Relaxed crystal structures

Hf2Ti3Ga4 (Cmcm), relaxed in r2SCAN:
{"group": "Cmcm", "cell": {"a": 13.886, "b": 8.035, "c": 5.542}, "sites": [["Hf", "8g", 0.1406, 0.8535, 0.25], ["Ti", "4c", 0, 0.2723, 0.25], ["Ti", "8e", 0.3343, 0, 0], ["Ga", "4a", 0, 0, 0], ["Ga", "4c", 0, 0.6036, 0.25], ["Ga", "8g", 0.312, 0.69, 0.25]]}

Ti5Ga3Al (P63/mcm), relaxed in r2SCAN:
{"group": "P6_3/mcm", "cell": {"a": 7.813, "c": 5.422}, "sites": [["Ti", "6g", 0.2991, 0, 0.25], ["Ti", "4d", "1/3", "2/3", 0], ["Al", "2b", 0, 0, 0], ["Ga", "6g", 0.6323, 0, 0.25]]}
